Relaxed structures: Cs3SO4H

A uniaxial stress strained Cs3SO4H along [111]. Positive strain is tensile. Indices refer to the conventional cell of the ordered crystal (P-43m). The atoms and the rest of the lattice relaxed, so that the only stress is the imposed one.

Cs3SO4H (P-43m), -1% uniaxial strain along [111], relaxed in HSE06 (VASP):
{"group": "R3m", "cell": {"a": 8.527, "c": 10.31}, "sites": [["Cs", "9b", 0.1667, 0.3334, 0.3328], ["H", "3a", 0, 0, 0.4999], ["O", "3a", 0, 0, 0.1434], ["O", "9b", 0.1885, 0.0942, 0.9527], ["S", "3a", 0, 0, 0.0003]]}

Cs3SO4H (P-43m), -1% uniaxial strain along [111], relaxed in PBEsol (VASP):
{"group": "R3m", "cell": {"a": 8.403, "c": 10.158}, "sites": [["Cs", "9b", 0.1668, 0.3336, 0.3327], ["H", "3a", 0, 0, 0.4995], ["O", "3a", 0, 0, 0.1476], ["O", "9b", 0.1937, 0.0969, 0.9515], ["S", "3a", 0, 0, 0.0004]]}

Cs3SO4H (P-43m), -1% uniaxial strain along [111], relaxed in r2SCAN (VASP):
{"group": "R3m", "cell": {"a": 8.48, "c": 10.251}, "sites": [["Cs", "9b", 0.1669, 0.3337, 0.3325], ["H", "3a", 0, 0, 0.4993], ["O", "3a", 0, 0, 0.1454], ["O", "9b", 0.1907, 0.0954, 0.9524], ["S", "3a", 0, 0, 0.0005]]}

Cs3SO4H (P-43m), +1% uniaxial strain along [111], relaxed in HSE06 (VASP):
{"group": "R3m", "cell": {"a": 8.48, "c": 10.518}, "sites": [["Cs", "9b", 0.1667, 0.3334, 0.3328], ["H", "3a", 0, 0, 0.4999], ["O", "3a", 0, 0, 0.8599], ["O", "9b", 0.0947, 0.1894, 0.0471], ["S", "3a", 0, 0, 0.0003]]}

Cs3SO4H (P-43m), +1% uniaxial strain along [111], relaxed in PBEsol (VASP):
{"group": "R3m", "cell": {"a": 8.355, "c": 10.364}, "sites": [["Cs", "9b", 0.1668, 0.3336, 0.3327], ["H", "3a", 0, 0, 0.4995], ["O", "3a", 0, 0, 0.8561], ["O", "9b", 0.0974, 0.1948, 0.0486], ["S", "3a", 0, 0, 0.0004]]}

Cs3SO4H (P-43m), +1% uniaxial strain along [111], relaxed in r2SCAN (VASP):
{"group": "R3m", "cell": {"a": 8.431, "c": 10.458}, "sites": [["Cs", "9b", 0.1668, 0.3336, 0.3326], ["H", "3a", 0, 0, 0.4994], ["O", "3a", 0, 0, 0.8584], ["O", "9b", 0.0959, 0.1918, 0.048], ["S", "3a", 0, 0, 0.0005]]}

Cs3SO4H (P-43m), +2% uniaxial strain along [111], relaxed in HSE06 (VASP):
{"group": "R3m", "cell": {"a": 8.459, "c": 10.623}, "sites": [["Cs", "9b", 0.1667, 0.3335, 0.3324], ["H", "3a", 0, 0, 0.4999], ["O", "3a", 0, 0, 0.8615], ["O", "9b", 0.095, 0.1899, 0.0469], ["S", "3a", 0, 0, 0.0005]]}

Cs3SO4H (P-43m), +2% uniaxial strain along [111], relaxed in PBEsol (VASP):
{"group": "R3m", "cell": {"a": 8.333, "c": 10.466}, "sites": [["Cs", "9b", 0.1669, 0.3338, 0.3321], ["H", "3a", 0, 0, 0.4991], ["O", "3a", 0, 0, 0.8579], ["O", "9b", 0.0976, 0.1953, 0.0487], ["S", "3a", 0, 0, 0.0008]]}

Cs3SO4H (P-43m), +2% uniaxial strain along [111], relaxed in r2SCAN (VASP):
{"group": "R3m", "cell": {"a": 8.408, "c": 10.562}, "sites": [["Cs", "9b", 0.1669, 0.3339, 0.3319], ["H", "3a", 0, 0, 0.4988], ["O", "3a", 0, 0, 0.8603], ["O", "9b", 0.0961, 0.1923, 0.0481], ["S", "3a", 0, 0, 0.001]]}

Cs3SO4H (P-43m), +2% uniaxial strain along [111], relaxed in r2SCAN+rVV10 (VASP):
{"group": "R3m", "cell": {"a": 8.313, "c": 10.445}, "sites": [["Cs", "9b", 0.1672, 0.3343, 0.3316], ["H", "3a", 0, 0, 0.4981], ["O", "3a", 0, 0, 0.859], ["O", "9b", 0.0972, 0.1943, 0.0489], ["S", "3a", 0, 0, 0.0013]]}

Cs3SO4H (P-43m), +2% uniaxial strain along [111], other dimensions held, relaxed in HSE06 (VASP):
{"group": "R3m", "cell": {"a": 8.503, "c": 10.623}, "sites": [["Cs", "9b", 0.1667, 0.3334, 0.3327], ["H", "3a", 0, 0, 0.5001], ["O", "3a", 0, 0, 0.8613], ["O", "9b", 0.0945, 0.189, 0.0468], ["S", "3a", 0, 0, 0.0003]]}

Cs3SO4H (P-43m), +2% uniaxial strain along [111], other dimensions held, relaxed in PBEsol (VASP):
{"group": "R3m", "cell": {"a": 8.378, "c": 10.466}, "sites": [["Cs", "9b", 0.1668, 0.3337, 0.3324], ["H", "3a", 0, 0, 0.4995], ["O", "3a", 0, 0, 0.8576], ["O", "9b", 0.0972, 0.1943, 0.0484], ["S", "3a", 0, 0, 0.0006]]}

Cs3SO4H (P-43m), +2% uniaxial strain along [111], other dimensions held, relaxed in r2SCAN (VASP):
{"group": "R3m", "cell": {"a": 8.455, "c": 10.562}, "sites": [["Cs", "9b", 0.1668, 0.3336, 0.3322], ["H", "3a", 0, 0, 0.4993], ["O", "3a", 0, 0, 0.86], ["O", "9b", 0.0957, 0.1913, 0.0478], ["S", "3a", 0, 0, 0.0007]]}
